Relaxed structures: Fd-3m SrPd2(111) on C2/c Y2SiO5(11-1)

6 cells of SrPd2(111) on 2 of Y2SiO5(11-1), with [1-21] along [112]; the film is strained by −0.4% and −4.4% in the plane and +2.5% along its normal. The learned potential PET-MAD placed the film on the substrate, for up to three pairs of terminations. DFT then relaxed up to 6 Å on each side of the interface, with the rest of the substrate held and the rest of the film rigid, and the same atoms of each slab alone.

The interface (160 O, 72 Pd, 32 Si, 36 Sr and 64 Y atoms), relaxed in r2SCAN+rVV10:
364
Lattice="-0.1044 9.5448 0 -15.8952 0 0 0 0 50.4" pbc="T T F"
O -12.348 8.671 7.162
O -4.4 8.671 7.162
O -14.973 3.661 7.334
O -7.026 3.661 7.334
Y -11.811 6.621 7.481
Y -3.863 6.621 7.481
O -13.276 1.518 7.937
O -5.329 1.518 7.937
O -10.443 4.922 7.955
O -2.495 4.922 7.955
Y -14.486 8.827 8.025
Y -6.538 8.827 8.025
Si -14.66 2.329 8.183
Si -6.713 2.329 8.183
O -15.739 1.09 8.261
O -7.791 1.09 8.261
O -13.704 6.558 8.365
O -5.757 6.558 8.365
Y -11.501 0.55 8.739
Y -3.554 0.55 8.739
Y -15.432 5.214 8.796
Y -7.484 5.214 8.796
O -8.363 7.509 8.796
O -0.415 7.509 8.796
O -10.566 2.5 9.305
O -2.619 2.5 9.305
O -11.023 7.447 9.311
O -3.075 7.447 9.311
Si -10.592 4.134 9.359
Si -2.644 4.134 9.359
O -14.723 2.959 9.726
O -6.775 2.959 9.726
Si -9.541 7.928 9.847
Si -1.593 7.928 9.847
O -13.35 8.983 9.859
O -5.402 8.983 9.859
O -9.802 9.52 10.071
O -1.855 9.52 10.071
O -9.191 4.426 10.215
O -1.244 4.426 10.215
O -11.898 4.655 10.202
O -3.95 4.655 10.202
Y -8.673 1.972 10.622
Y -0.726 1.972 10.622
Y -12.725 6.748 10.719
Y -4.777 6.748 10.719
O -14.538 5.557 10.88
O -6.59 5.557 10.88
Si -13.607 0.057 11.344
Si -5.659 0.057 11.344
O -9.338 7.28 11.323
O -1.391 7.28 11.323
O -15.179 0.311 11.511
O -7.231 0.311 11.511
O -12.724 1.407 11.51
O -4.776 1.407 11.51
Y -13.507 3.555 11.462
Y -5.559 3.555 11.462
Y -8.414 5.396 12.13
Y -0.467 5.396 12.13
O -13.07 8.429 12.27
O -5.123 8.429 12.27
O -15.492 3.325 12.395
O -7.544 3.325 12.395
O -9.612 1.477 12.629
O -1.665 1.477 12.629
O -12.166 5.921 12.793
O -4.219 5.921 12.793
Y -8.884 8.903 12.872
Y -0.937 8.903 12.872
Y -11.618 1.236 13.507
Y -3.67 1.236 13.507
O -12.39 3.375 13.477
O -4.442 3.375 13.477
O -9.957 4.474 13.481
O -2.009 4.474 13.481
O -15.713 7.056 13.587
O -7.765 7.056 13.587
Si -11.531 4.738 13.72
Si -3.583 4.738 13.72
O -10.721 8.804 14.084
O -2.773 8.804 14.084
Y -8.553 2.803 14.275
Y -0.605 2.803 14.275
Y -12.551 7.6 14.331
Y -4.603 7.6 14.331
O -13.293 0.195 14.638
O -5.346 0.195 14.638
O -8.043 0.328 14.8
O -0.095 0.328 14.8
O -15.574 4.816 14.988
O -7.627 4.816 14.988
Si -15.687 6.441 15.095
Si -7.74 6.441 15.095
O -11.848 5.287 15.236
O -3.9 5.287 15.236
O -10.446 1.877 15.354
O -2.498 1.877 15.354
Si -14.554 0.723 15.495
Si -6.607 0.723 15.495
O -14.667 2.347 15.603
O -6.719 2.347 15.603
O -14.251 6.836 15.791
O -6.303 6.836 15.791
O -9.001 6.968 15.952
O -1.053 6.968 15.952
Y -13.741 4.36 16.315
Y -5.793 4.36 16.315
Y -9.848 9.109 16.259
Y -1.9 9.109 16.259
O -11.677 7.904 16.507
O -3.73 7.904 16.507
Si -10.763 2.426 16.871
Si -2.815 2.426 16.871
O -14.528 0.107 17.003
O -6.581 0.107 17.003
O -12.337 2.689 17.11
O -4.389 2.689 17.11
O -9.904 3.788 17.114
O -1.956 3.788 17.114
Y -10.676 5.928 17.084
Y -2.728 5.928 17.084
Y -13.514 7.805 17.718
Y -5.566 7.805 17.718
O -10.127 1.242 17.797
O -2.18 1.242 17.797
O -12.682 5.686 17.961
O -4.734 5.686 17.961
O -14.732 3.862 18.221
O -6.785 3.862 18.221
O -9.339 8.306 18.384
O -1.391 8.306 18.384
Y -13.9 1.744 18.463
Y -5.952 1.744 18.463
Y -8.79 3.621 19.098
Y -0.843 3.621 19.098
O -9.562 5.761 19.068
O -1.615 5.761 19.068
O -15.077 6.859 19.072
O -7.129 6.859 19.072
O -12.886 9.441 19.178
O -4.938 9.441 19.178
Si -8.703 7.123 19.311
Si -0.756 7.123 19.311
O -15.737 1.645 19.675
O -7.789 1.645 19.675
Y -9.619 0.44 19.922
Y -1.671 0.44 19.922
Y -13.673 5.189 19.866
Y -5.726 5.189 19.866
O -10.466 2.58 20.229
O -2.518 2.58 20.229
O -13.163 2.713 20.391
O -5.215 2.713 20.391
O -12.747 7.202 20.579
O -4.799 7.202 20.579
Si -12.86 8.826 20.686
Si -4.912 8.826 20.686
O -9.02 7.672 20.827
O -1.073 7.672 20.827
O -15.566 4.262 20.945
O -7.618 4.262 20.945
Si -11.727 3.108 21.087
Si -3.779 3.108 21.087
O -11.839 4.732 21.194
O -3.892 4.732 21.194
O -11.424 9.221 21.382
O -3.476 9.221 21.382
O -14.121 9.353 21.543
O -6.173 9.353 21.543
Y -14.863 1.949 21.85
Y -6.916 1.949 21.85
Y -10.913 6.745 21.906
Y -2.966 6.745 21.906
O -8.745 0.744 22.098
O -0.798 0.744 22.098
Si -15.883 4.811 22.462
Si -7.936 4.811 22.462
O -11.701 2.493 22.594
O -3.753 2.493 22.594
O -9.509 5.075 22.701
O -1.562 5.075 22.701
O -15.024 6.173 22.705
O -7.076 6.173 22.705
Y -15.796 8.313 22.675
Y -7.848 8.313 22.675
Y -10.582 0.645 23.309
Y -2.634 0.645 23.309
O -15.248 3.628 23.388
O -7.3 3.628 23.388
O -9.854 8.072 23.552
O -1.907 8.072 23.552
O -11.954 6.165 23.79
O -4.028 6.23 23.751
O -14.365 1.155 23.944
O -6.491 1.118 23.952
Y -3.162 4.144 23.953
Y -11.071 4.114 24.061
O -12.275 9.142 24.472
O -4.343 9.16 24.511
Y -13.948 5.978 24.746
Y -6.02 5.95 24.698
O -2.195 2.277 24.807
O -14.797 8.238 24.79
O -6.826 8.182 24.836
Si -13.662 0.005 24.862
Si -5.858 9.539 24.86
O -10.215 2.221 24.979
O -5.002 4.001 25.208
O -12.911 3.982 25.407
Y -10.873 7.514 25.435
Y -2.897 7.508 25.413
Y -14.746 2.786 25.559
Y -6.843 2.786 25.725
O -2.331 5.112 25.789
O -15.551 4.92 26.034
O -10.369 5.038 25.979
O -7.666 4.951 26.035
O -9.895 9.45 26.11
O -1.98 9.53 26.058
Si -2 1.598 26.271
O -13.85 0.628 26.36
O -5.941 0.627 26.354
Si -9.983 1.488 26.432
O -4.728 6.628 26.399
O -12.822 6.896 26.356
O -0.513 1.989 26.816
Si -1.026 5.384 26.792
Si -9.005 5.399 26.857
O -9.18 7.036 26.929
O -1.159 7.02 26.884
Y -15.8 8.918 26.938
O -8.527 1.889 27.068
Y -7.813 8.83 27.101
Y -4 4.255 27.156
O -3.144 2.116 27.296
Y -11.95 4.017 27.406
O -11.151 1.907 27.505
O -5.788 3.155 27.732
Si -5.037 7.096 27.941
Si -13.081 7.181 27.957
O -1.383 4.537 28.146
O -13.856 3.038 28.21
O -6.646 7.161 28.194
O -14.649 7.424 28.208
O -9.191 4.791 28.339
O -4.406 8.529 28.299
Y -4.925 1.219 28.428
O -12.15 8.442 28.378
O -12.422 5.819 28.623
O -4.487 5.766 28.744
O -6.986 0.407 28.831
O -15.253 0.519 28.755
Y -12.983 0.895 28.818
Y -0.113 2.538 29.021
Sr -6.86 4.843 29.423
Y -8.584 1.606 29.533
Sr -10.341 7.007 29.522
Sr -0.194 8.274 30.187
Sr -2.81 4.808 30.28
Sr -13.591 4.601 30.364
Sr -5.955 8.504 30.43
Pd -4.311 1.779 31.333
Pd -12.271 1.836 31.49
Pd -1.668 1.865 31.582
Pd -6.943 1.838 31.801
Pd -14.898 1.858 31.794
Pd -13.664 9.003 31.849
Pd -10.992 4.195 31.936
Pd -0.319 4.213 31.931
Pd -8.434 8.977 31.889
Pd -3.042 9.005 31.901
Pd -9.678 1.836 31.991
Pd -5.507 4.133 32.02
Pd -7.002 6.506 32.127
Pd -12.277 6.641 32.101
Pd -9.604 6.547 32.176
Pd -14.896 6.596 32.22
Pd -4.317 6.615 32.201
Pd -1.679 6.645 32.2
Sr -11.03 9.01 33.299
Sr -8.288 4.132 33.396
Sr -2.97 4.089 33.635
Sr -0.4 9.045 33.589
Sr -13.555 4.117 33.683
Sr -5.681 8.987 33.691
Pd -13.537 1.009 34.157
Pd -8.234 0.972 34.222
Pd -2.967 1.014 34.157
Pd -10.98 5.682 34.301
Pd -5.664 5.693 34.323
Pd -0.358 5.682 34.328
Sr -10.884 2.528 34.864
Sr -5.666 2.58 34.854
Sr -0.319 2.553 34.851
Sr -8.383 7.324 34.877
Sr -3.02 7.328 34.906
Sr -13.589 7.366 34.888
Pd -14.874 0.145 36.547
Pd -9.575 0.145 36.547
Pd -4.277 0.145 36.547
Pd -12.226 0.152 36.542
Pd -6.927 0.152 36.542
Pd -1.629 0.152 36.542
Pd -13.58 2.534 36.545
Pd -8.282 2.534 36.545
Pd -2.983 2.534 36.545
Pd -14.927 4.925 36.542
Pd -12.277 4.917 36.547
Pd -9.629 4.925 36.542
Pd -6.978 4.917 36.547
Pd -4.33 4.925 36.542
Pd -1.68 4.917 36.547
Pd -10.983 7.307 36.545
Pd -5.685 7.307 36.545
Pd -0.386 7.307 36.545
Sr -10.935 2.524 38.252
Sr -5.636 2.524 38.252
Sr -0.338 2.524 38.252
Sr -13.636 7.297 38.252
Sr -8.338 7.297 38.252
Sr -3.039 7.297 38.252
Pd -13.602 4.107 38.824
Pd -8.303 4.107 38.824
Pd -3.005 4.107 38.824
Pd -11.005 8.879 38.824
Pd -5.707 8.879 38.824
Pd -0.408 8.879 38.824
Sr -13.574 0.903 39.488
Sr -8.275 0.903 39.488
Sr -2.977 0.903 39.488
Sr -10.977 5.675 39.488
Sr -5.678 5.675 39.488
Sr -0.38 5.675 39.488
Pd -10.926 0.894 41.102
Pd -5.627 0.894 41.102
Pd -0.329 0.894 41.102
Pd -14.918 3.285 41.084
Pd -12.28 3.285 41.087
Pd -9.619 3.285 41.084
Pd -6.981 3.285 41.087
Pd -4.321 3.285 41.084
Pd -1.683 3.285 41.087
Pd -13.627 5.667 41.102
Pd -8.329 5.667 41.102
Pd -3.03 5.667 41.102
Pd -14.981 8.057 41.087
Pd -12.321 8.058 41.084
Pd -9.683 8.057 41.087
Pd -7.022 8.058 41.084
Pd -4.385 8.057 41.087
Pd -1.724 8.058 41.084
Sr -13.586 0.86 43.058
Sr -8.288 0.86 43.058
Sr -2.99 0.86 43.058
Sr -10.989 5.633 43.058
Sr -5.691 5.633 43.058
Sr -0.393 5.633 43.058
Pd -10.941 2.496 43.275
Pd -5.643 2.496 43.275
Pd -0.344 2.496 43.275
Pd -13.642 7.268 43.275
Pd -8.344 7.268 43.275
Pd -3.046 7.268 43.275

The strained slab of Fd-3m SrPd2(111) alone (72 Pd and 36 Sr atoms), relaxed in r2SCAN+rVV10:
108
Lattice="-0.1044 9.5448 0 -15.8952 0 0 0 0 26.88" pbc="T T F"
Sr -13.613 4.121 6.931
Sr -8.315 4.121 6.931
Sr -3.016 4.121 6.931
Sr -11.016 8.894 6.931
Sr -5.718 8.894 6.931
Sr -0.419 8.894 6.931
Pd -14.914 1.744 8.621
Pd -12.256 1.742 8.614
Pd -9.616 1.744 8.621
Pd -6.957 1.742 8.614
Pd -4.317 1.744 8.621
Pd -1.659 1.742 8.614
Pd -10.962 4.12 8.618
Pd -5.664 4.12 8.618
Pd -0.365 4.12 8.618
Pd -14.957 6.515 8.614
Pd -12.317 6.516 8.621
Pd -9.659 6.515 8.614
Pd -7.019 6.516 8.621
Pd -4.36 6.515 8.614
Pd -1.72 6.516 8.621
Pd -13.663 8.893 8.618
Pd -8.365 8.893 8.618
Pd -3.067 8.893 8.618
Sr -13.611 4.123 10.339
Sr -8.313 4.123 10.339
Sr -3.014 4.123 10.339
Sr -11.014 8.895 10.339
Sr -5.716 8.895 10.339
Sr -0.417 8.895 10.339
Pd -13.579 0.928 10.907
Pd -8.281 0.928 10.907
Pd -2.983 0.928 10.907
Pd -10.982 5.7 10.907
Pd -5.684 5.7 10.907
Pd -0.386 5.7 10.907
Sr -10.951 2.504 11.513
Sr -5.653 2.504 11.513
Sr -0.355 2.504 11.513
Sr -13.653 7.277 11.513
Sr -8.354 7.277 11.513
Sr -3.056 7.277 11.513
Pd -14.899 0.108 13.211
Pd -12.25 0.116 13.206
Pd -9.6 0.108 13.211
Pd -6.952 0.116 13.206
Pd -4.302 0.108 13.211
Pd -1.654 0.116 13.206
Pd -13.605 2.498 13.208
Pd -8.306 2.498 13.208
Pd -3.008 2.498 13.208
Pd -14.952 4.888 13.206
Pd -12.301 4.881 13.211
Pd -9.653 4.888 13.206
Pd -7.003 4.881 13.211
Pd -4.355 4.888 13.206
Pd -1.705 4.881 13.211
Pd -11.008 7.27 13.208
Pd -5.709 7.27 13.208
Pd -0.411 7.27 13.208
Sr -10.96 2.488 14.916
Sr -5.661 2.488 14.916
Sr -0.363 2.488 14.916
Sr -13.661 7.26 14.916
Sr -8.363 7.26 14.916
Sr -3.064 7.26 14.916
Pd -13.627 4.07 15.488
Pd -8.328 4.07 15.488
Pd -3.03 4.07 15.488
Pd -11.03 8.843 15.488
Pd -5.731 8.843 15.488
Pd -0.433 8.843 15.488
Sr -13.598 0.866 16.152
Sr -8.3 0.866 16.152
Sr -3.002 0.866 16.152
Sr -11.001 5.639 16.152
Sr -5.703 5.639 16.152
Sr -0.405 5.639 16.152
Pd -14.942 3.249 17.748
Pd -9.644 3.249 17.748
Pd -4.346 3.249 17.748
Pd -12.345 8.021 17.748
Pd -7.047 8.021 17.748
Pd -1.749 8.021 17.748
Pd -10.95 0.858 17.766
Pd -5.652 0.858 17.766
Pd -0.354 0.858 17.766
Pd -12.305 3.248 17.751
Pd -7.006 3.248 17.751
Pd -1.708 3.248 17.751
Pd -13.652 5.63 17.766
Pd -8.353 5.63 17.766
Pd -3.055 5.63 17.766
Pd -15.006 8.021 17.751
Pd -9.708 8.021 17.751
Pd -4.409 8.021 17.751
Sr -13.611 0.824 19.722
Sr -8.313 0.824 19.722
Sr -3.014 0.824 19.722
Sr -11.014 5.596 19.722
Sr -5.716 5.596 19.722
Sr -0.417 5.596 19.722
Pd -10.966 2.459 19.939
Pd -5.667 2.459 19.939
Pd -0.369 2.459 19.939
Pd -13.667 7.232 19.939
Pd -8.369 7.232 19.939
Pd -3.07 7.232 19.939

The interface (160 O, 72 Pd, 32 Si, 36 Sr and 64 Y atoms), relaxed in r2SCAN+rVV10:
364
Lattice="-0.1044 9.5448 0 -15.8952 0 0 0 0 50.4" pbc="T T F"
O -12.348 8.671 6.989
O -4.4 8.671 6.989
O -14.973 3.661 7.161
O -7.026 3.661 7.161
Y -11.811 6.621 7.309
Y -3.863 6.621 7.309
O -13.276 1.518 7.764
O -5.329 1.518 7.764
O -10.443 4.922 7.782
O -2.495 4.922 7.782
Y -14.486 8.827 7.853
Y -6.538 8.827 7.853
Si -14.66 2.329 8.01
Si -6.713 2.329 8.01
O -15.739 1.09 8.088
O -7.791 1.09 8.088
O -13.704 6.558 8.192
O -5.757 6.558 8.192
Y -11.501 0.55 8.566
Y -3.554 0.55 8.566
Y -15.432 5.214 8.623
Y -7.484 5.214 8.623
O -8.363 7.509 8.623
O -0.415 7.509 8.623
O -10.566 2.5 9.132
O -2.619 2.5 9.132
O -11.023 7.447 9.138
O -3.075 7.447 9.138
Si -10.592 4.134 9.186
Si -2.644 4.134 9.186
O -14.723 2.959 9.554
O -6.775 2.959 9.554
Si -9.541 7.928 9.674
Si -1.593 7.928 9.674
O -13.35 8.983 9.687
O -5.402 8.983 9.687
O -9.802 9.52 9.898
O -1.855 9.52 9.898
O -9.191 4.426 10.042
O -1.244 4.426 10.042
O -11.898 4.655 10.029
O -3.95 4.655 10.029
Y -8.673 1.972 10.449
Y -0.726 1.972 10.449
Y -12.725 6.748 10.546
Y -4.777 6.748 10.546
O -14.538 5.557 10.707
O -6.59 5.557 10.707
Si -13.607 0.057 11.171
Si -5.659 0.057 11.171
O -9.338 7.28 11.15
O -1.391 7.28 11.15
O -15.179 0.311 11.338
O -7.231 0.311 11.338
O -12.724 1.407 11.338
O -4.776 1.407 11.338
Y -13.507 3.555 11.289
Y -5.559 3.555 11.289
Y -8.414 5.396 11.957
Y -0.467 5.396 11.957
O -13.07 8.429 12.097
O -5.123 8.429 12.097
O -15.492 3.325 12.222
O -7.544 3.325 12.222
O -9.612 1.477 12.457
O -1.665 1.477 12.457
O -12.166 5.921 12.62
O -4.219 5.921 12.62
Y -8.884 8.903 12.7
Y -0.937 8.903 12.7
Y -11.618 1.236 13.334
Y -3.67 1.236 13.334
O -12.39 3.375 13.304
O -4.442 3.375 13.304
O -9.957 4.474 13.308
O -2.009 4.474 13.308
O -15.713 7.056 13.414
O -7.765 7.056 13.414
Si -11.531 4.738 13.547
Si -3.583 4.738 13.547
O -10.721 8.804 13.911
O -2.773 8.804 13.911
Y -8.553 2.803 14.102
Y -0.605 2.803 14.102
Y -12.551 7.6 14.159
Y -4.603 7.6 14.159
O -13.293 0.195 14.465
O -5.346 0.195 14.465
O -8.043 0.328 14.627
O -0.095 0.328 14.627
O -15.574 4.816 14.815
O -7.627 4.816 14.815
Si -15.687 6.441 14.922
Si -7.74 6.441 14.922
O -11.848 5.287 15.063
O -3.9 5.287 15.063
O -10.446 1.877 15.181
O -2.498 1.877 15.181
Si -14.554 0.723 15.323
Si -6.607 0.723 15.323
O -14.667 2.347 15.43
O -6.719 2.347 15.43
O -14.251 6.836 15.618
O -6.303 6.836 15.618
O -9.001 6.968 15.78
O -1.053 6.968 15.78
Y -13.741 4.36 16.142
Y -5.793 4.36 16.142
Y -9.848 9.109 16.086
Y -1.9 9.109 16.086
O -11.677 7.904 16.334
O -3.73 7.904 16.334
Si -10.763 2.426 16.698
Si -2.815 2.426 16.698
O -14.528 0.107 16.83
O -6.581 0.107 16.83
O -12.337 2.689 16.937
O -4.389 2.689 16.937
O -9.904 3.788 16.941
O -1.956 3.788 16.941
Y -10.676 5.928 16.911
Y -2.728 5.928 16.911
Y -13.514 7.805 17.545
Y -5.566 7.805 17.545
O -10.127 1.242 17.625
O -2.18 1.242 17.625
O -12.682 5.686 17.788
O -4.734 5.686 17.788
O -14.732 3.862 18.048
O -6.785 3.862 18.048
O -9.339 8.306 18.211
O -1.391 8.306 18.211
Y -13.9 1.744 18.291
Y -5.952 1.744 18.291
Y -8.79 3.621 18.925
Y -0.843 3.621 18.925
O -9.562 5.761 18.895
O -1.615 5.761 18.895
O -15.077 6.859 18.899
O -7.129 6.859 18.899
O -12.886 9.441 19.006
O -4.938 9.441 19.006
Si -8.703 7.123 19.138
Si -0.756 7.123 19.138
O -15.737 1.645 19.502
O -7.789 1.645 19.502
Y -9.619 0.44 19.75
Y -1.671 0.44 19.75
Y -13.673 5.189 19.693
Y -5.726 5.189 19.693
O -10.466 2.58 20.056
O -2.518 2.58 20.056
O -13.163 2.713 20.218
O -5.215 2.713 20.218
O -12.747 7.202 20.406
O -4.799 7.202 20.406
Si -12.86 8.826 20.513
Si -4.912 8.826 20.513
O -9.02 7.672 20.654
O -1.073 7.672 20.654
O -15.566 4.262 20.772
O -7.618 4.262 20.772
Si -11.727 3.108 20.914
Si -3.779 3.108 20.914
O -11.839 4.732 21.021
O -3.892 4.732 21.021
O -11.424 9.221 21.209
O -3.476 9.221 21.209
O -14.121 9.353 21.371
O -6.173 9.353 21.371
Y -14.863 1.949 21.677
Y -6.916 1.949 21.677
Y -10.913 6.745 21.733
Y -2.966 6.745 21.733
O -8.745 0.744 21.925
O -0.798 0.744 21.925
Si -15.883 4.811 22.289
Si -7.936 4.811 22.289
O -11.701 2.493 22.421
O -3.753 2.493 22.421
O -9.509 5.075 22.528
O -1.562 5.075 22.528
O -15.024 6.173 22.532
O -7.076 6.173 22.532
Y -15.796 8.313 22.502
Y -7.848 8.313 22.502
Y -10.582 0.645 23.136
Y -2.634 0.645 23.136
O -15.248 3.628 23.216
O -7.3 3.628 23.216
O -9.854 8.072 23.379
O -1.907 8.072 23.379
O -11.951 6.247 23.615
O -3.933 6.213 23.668
O -14.448 1.074 23.768
O -6.336 1.197 23.761
Y -11.068 4.151 23.806
Y -3.077 4.12 23.925
O -9.83 2.365 24.419
O -12.302 9.224 24.416
Y -13.961 5.925 24.506
O -14.727 8.084 24.502
O -4.274 9.182 24.46
Y -5.933 6.075 24.577
O -6.789 8.242 24.599
Si -5.707 0.025 24.678
Si -13.866 9.451 24.678
O -2.136 2.196 24.763
O -12.923 3.964 25
O -4.947 4.074 25.148
Y -14.736 2.748 25.335
Y -10.929 7.565 25.308
Y -6.808 2.898 25.385
Y -2.771 7.528 25.352
O -9.748 0.085 25.666
O -10.294 5.077 25.711
O -15.533 4.86 25.816
O -7.593 5.027 25.791
Si -9.851 1.693 25.889
O -2.31 5.082 25.883
O -14.05 0.466 26.187
O -6.022 0.642 26.166
O -1.956 9.52 26.208
Si -1.985 1.606 26.292
O -12.806 6.465 26.312
O -4.671 6.747 26.378
Si -8.942 5.453 26.608
O -8.485 2.087 26.67
O -11.145 2.189 26.709
Si -0.889 5.391 26.719
O -9.132 7.077 26.652
O -0.483 2.019 26.841
O -0.95 7.03 26.76
Y -7.966 8.956 26.843
Y -12.002 4.313 27.038
O -3.213 2.165 27.222
Y -4.124 4.351 27.195
Y -15.839 9.012 27.352
O -13.662 2.965 27.452
O -11.815 8.407 27.603
O -5.874 3.156 27.715
Si -12.815 7.139 27.826
Y -12.539 0.931 27.909
Si -5.15 7.253 27.903
O -6.715 7.565 27.9
O -9.161 4.643 28.019
Y -5.117 1.134 28.09
O -0.934 4.63 28.159
O -14.259 7.678 28.32
O -4.301 8.572 28.35
O -7.527 0.616 28.692
Y -15.365 2.882 28.682
O -12.275 5.849 28.686
O -4.783 5.861 28.717
O -14.701 0.778 28.851
Y -8.606 2.561 28.877
Pd -11.063 1.409 30.243
Pd -8.724 5.407 30.156
Pd -14.23 5.694 30.327
Pd -0.638 1.039 30.353
Sr -8.769 8.612 30.386
Pd -6.34 1.143 30.476
Sr -5.964 4.38 30.457
Pd -3.612 6.03 30.506
Sr -1.163 4.727 30.648
Sr -11.53 4.512 30.66
Sr -14.135 8.823 30.675
Sr -3.451 8.957 30.653
Pd -4.757 1.913 32.432
Pd -2.135 1.927 32.381
Pd -7.46 6.615 32.408
Pd -11.438 9.036 32.405
Pd -12.702 1.866 32.465
Pd -14.114 4.229 32.513
Pd -8.757 4.24 32.536
Pd -10.116 6.613 32.473
Pd -15.362 1.898 32.591
Pd -10.04 1.881 32.613
Pd -3.492 4.304 32.625
Pd -15.453 6.647 32.575
Pd -12.785 6.636 32.586
Pd -6.181 9.048 32.587
Pd -0.863 9.067 32.615
Pd -7.407 1.932 32.707
Pd -4.85 6.705 32.721
Pd -2.202 6.736 32.656
Sr -8.84 9.026 34.076
Sr -11.43 4.258 34.163
Sr -6.124 4.292 34.153
Sr -0.815 4.268 34.164
Sr -14.074 9.062 34.171
Sr -3.532 9.111 34.197
Pd -14.015 2.705 34.834
Pd -3.432 2.68 34.815
Pd -11.43 7.483 34.806
Pd -8.777 2.732 34.885
Pd -6.215 7.494 34.866
Pd -0.822 7.498 34.875
Sr -11.359 1.115 35.408
Sr -6.1 1.137 35.417
Sr -0.763 1.137 35.404
Sr -14.069 5.898 35.403
Sr -8.792 5.904 35.375
Sr -3.484 5.912 35.439
Pd -14.021 1.146 37.126
Pd -8.723 1.146 37.126
Pd -3.424 1.146 37.126
Pd -15.375 3.529 37.124
Pd -12.727 3.536 37.129
Pd -10.077 3.529 37.124
Pd -7.429 3.536 37.129
Pd -4.779 3.529 37.124
Pd -2.131 3.536 37.129
Pd -11.424 5.919 37.126
Pd -6.126 5.919 37.126
Pd -0.827 5.919 37.126
Pd -15.429 8.309 37.129
Pd -12.778 8.301 37.124
Pd -10.13 8.309 37.129
Pd -7.48 8.301 37.124
Pd -4.832 8.309 37.129
Pd -2.182 8.301 37.124
Sr -11.37 1.149 38.816
Sr -6.071 1.149 38.816
Sr -0.773 1.149 38.816
Sr -14.071 5.921 38.816
Sr -8.773 5.921 38.816
Sr -3.474 5.921 38.816
Pd -11.402 4.349 39.422
Pd -6.104 4.349 39.422
Pd -0.806 4.349 39.422
Pd -14.104 9.121 39.422
Pd -8.805 9.121 39.422
Pd -3.507 9.121 39.422
Sr -14.03 2.772 40.004
Sr -8.731 2.772 40.004
Sr -3.433 2.772 40.004
Sr -11.433 7.545 40.004
Sr -6.134 7.545 40.004
Sr -0.836 7.545 40.004
Pd -15.337 0.388 41.722
Pd -12.674 0.394 41.727
Pd -10.039 0.388 41.722
Pd -7.376 0.394 41.727
Pd -4.74 0.388 41.722
Pd -2.078 0.394 41.727
Pd -11.376 2.759 41.716
Pd -6.077 2.759 41.716
Pd -0.779 2.759 41.716
Pd -15.376 5.166 41.727
Pd -12.74 5.16 41.722
Pd -10.077 5.166 41.727
Pd -7.442 5.16 41.722
Pd -4.779 5.166 41.727
Pd -2.143 5.16 41.722
Pd -14.077 7.532 41.716
Pd -8.779 7.532 41.716
Pd -3.48 7.532 41.716
Sr -14.03 2.764 43.395
Sr -8.732 2.764 43.395
Sr -3.434 2.764 43.395
Sr -11.433 7.537 43.395
Sr -6.135 7.537 43.395
Sr -0.837 7.537 43.395

The strained slab of Fd-3m SrPd2(111) alone (72 Pd and 36 Sr atoms), relaxed in r2SCAN+rVV10:
108
Lattice="-0.1044 9.5448 0 -15.8952 0 0 0 0 26.88" pbc="T T F"
Pd -11.348 1.092 6.918
Pd -6.05 1.09 6.918
Pd -0.749 1.091 6.918
Pd -14.049 5.864 6.918
Pd -8.749 5.864 6.918
Pd -3.453 5.864 6.918
Sr -11.393 4.233 7.158
Sr -6.096 4.23 7.157
Sr -0.799 4.234 7.158
Sr -14.095 9.004 7.157
Sr -8.798 9.006 7.157
Sr -3.497 9.008 7.158
Pd -15.32 1.893 9.108
Pd -12.687 1.893 9.105
Pd -10.022 1.893 9.108
Pd -7.389 1.893 9.104
Pd -4.724 1.893 9.107
Pd -2.09 1.893 9.103
Pd -14.03 4.266 9.09
Pd -8.732 4.266 9.09
Pd -3.434 4.266 9.09
Pd -15.388 6.665 9.105
Pd -12.723 6.665 9.108
Pd -10.09 6.665 9.104
Pd -7.425 6.665 9.109
Pd -4.791 6.666 9.105
Pd -2.126 6.665 9.107
Pd -11.433 9.038 9.09
Pd -6.135 9.038 9.091
Pd -0.836 9.038 9.09
Sr -11.379 4.282 10.726
Sr -6.08 4.282 10.726
Sr -0.782 4.282 10.726
Sr -14.08 9.054 10.726
Sr -8.781 9.055 10.726
Sr -3.483 9.054 10.726
Pd -14.005 2.712 11.391
Pd -8.706 2.712 11.391
Pd -3.408 2.712 11.39
Pd -11.408 7.484 11.391
Pd -6.109 7.484 11.391
Pd -0.811 7.484 11.391
Sr -11.337 1.13 11.948
Sr -6.038 1.13 11.948
Sr -0.741 1.13 11.948
Sr -14.039 5.902 11.948
Sr -8.74 5.902 11.948
Sr -3.442 5.902 11.948
Pd -13.98 1.143 13.673
Pd -8.682 1.143 13.673
Pd -3.383 1.143 13.673
Pd -15.334 3.525 13.67
Pd -12.686 3.533 13.675
Pd -10.036 3.525 13.67
Pd -7.388 3.533 13.675
Pd -4.738 3.525 13.67
Pd -2.09 3.533 13.675
Pd -11.383 5.915 13.673
Pd -6.085 5.915 13.673
Pd -0.786 5.915 13.673
Pd -15.388 8.305 13.675
Pd -12.737 8.298 13.67
Pd -10.089 8.305 13.675
Pd -7.439 8.298 13.67
Pd -4.791 8.305 13.675
Pd -2.141 8.298 13.67
Sr -11.329 1.146 15.363
Sr -6.03 1.146 15.363
Sr -0.732 1.146 15.363
Sr -14.03 5.918 15.363
Sr -8.732 5.918 15.363
Sr -3.433 5.918 15.363
Pd -11.361 4.346 15.969
Pd -6.063 4.346 15.969
Pd -0.765 4.346 15.969
Pd -14.063 9.118 15.969
Pd -8.764 9.118 15.969
Pd -3.466 9.118 15.969
Sr -13.989 2.769 16.551
Sr -8.69 2.769 16.551
Sr -3.392 2.769 16.551
Sr -11.392 7.541 16.551
Sr -6.093 7.541 16.551
Sr -0.795 7.541 16.551
Pd -15.296 0.385 18.268
Pd -12.633 0.391 18.273
Pd -9.998 0.385 18.268
Pd -7.335 0.391 18.273
Pd -4.699 0.385 18.268
Pd -2.037 0.391 18.273
Pd -11.335 2.756 18.263
Pd -6.036 2.756 18.263
Pd -0.738 2.756 18.263
Pd -15.335 5.163 18.273
Pd -12.699 5.157 18.268
Pd -10.036 5.163 18.273
Pd -7.401 5.157 18.268
Pd -4.738 5.163 18.273
Pd -2.102 5.157 18.268
Pd -14.036 7.529 18.263
Pd -8.738 7.529 18.263
Pd -3.439 7.529 18.263
Sr -13.989 2.761 19.941
Sr -8.691 2.761 19.941
Sr -3.393 2.761 19.941
Sr -11.392 7.534 19.941
Sr -6.094 7.534 19.941
Sr -0.796 7.534 19.941
